Relaxed crystal structures

Ba2LaCu2TaO8 (P4/mmm), relaxed in HSE06:
{"group": "P4/mmm", "cell": {"a": 3.969, "c": 12.074}, "sites": [["Ba", "2g", 0, 0, 0.3048], ["La", "1a", 0, 0, 0], ["Cu", "2h", 0.5, 0.5, 0.1462], ["Ta", "1d", 0.5, 0.5, 0.5], ["O", "2e", 0, 0.5, 0.5], ["O", "2h", 0.5, 0.5, 0.338], ["O", "4i", 0, 0.5, 0.1291]]}

NaLa2OsO6 (P21/c), relaxed in HSE06:
{"group": "P2_1/c", "cell": {"a": 5.614, "b": 5.951, "c": 9.768, "beta": 124.46}, "sites": [["Na", "2a", 0, 0, 0], ["La", "4e", 0.2298, 0.0644, 0.7472], ["Os", "2d", 0.5, 0, 0.5], ["O", "4e", 0.1644, 0.1745, 0.4501], ["O", "4e", 0.2678, 0.7236, 0.435], ["O", "4e", 0.3825, 0.0464, 0.2714]]}

LaCrO4 (P21/c), relaxed in HSE06:
{"group": "P2_1/c", "cell": {"a": 6.667, "b": 7.227, "c": 8.347, "beta": 125.13}, "sites": [["La", "4e", 0.1833, 0.1557, 0.2828], ["Cr", "4e", 0.3086, 0.6639, 0.1964], ["O", "4e", 0.103, 0.6627, 0.609], ["O", "4e", 0.1782, 0.0004, 0.753], ["O", "4e", 0.3442, 0.6104, 0.0185], ["O", "4e", 0.3989, 0.2088, 0.1218]]}

LaCrTeO6 (P-31c), relaxed in HSE06:
{"group": "P-31c", "cell": {"a": 5.157, "c": 10.407}, "sites": [["La", "2b", 0, 0, 0], ["Cr", "2c", "1/3", "2/3", 0.25], ["Te", "2d", "2/3", "1/3", 0.25], ["O", "12i", 0.0095, 0.3757, 0.6468]]}

LiLa4NiO8 (Cmmm), relaxed in HSE06:
{"group": "Cmmm", "cell": {"a": 5.294, "b": 12.813, "c": 5.299}, "sites": [["Li", "2a", 0, 0, 0], ["La", "4i", 0, 0.3629, 0], ["La", "4j", 0, 0.1361, 0.5], ["Ni", "2c", 0.5, 0, 0.5], ["O", "4i", 0, 0.1802, 0], ["O", "4j", 0, 0.3245, 0.5], ["O", "8o", 0.2551, 0, 0.2575]]}

La2MgMnO6 (R-3), relaxed in HSE06:
{"group": "R-3", "cell": {"a": 5.502, "c": 13.234}, "sites": [["La", "6c", 0, 0, 0.2507], ["Mg", "3a", 0, 0, 0], ["Mn", "3b", 0, 0, 0.5], ["O", "18f", 0.0153, 0.4475, 0.2477]]}
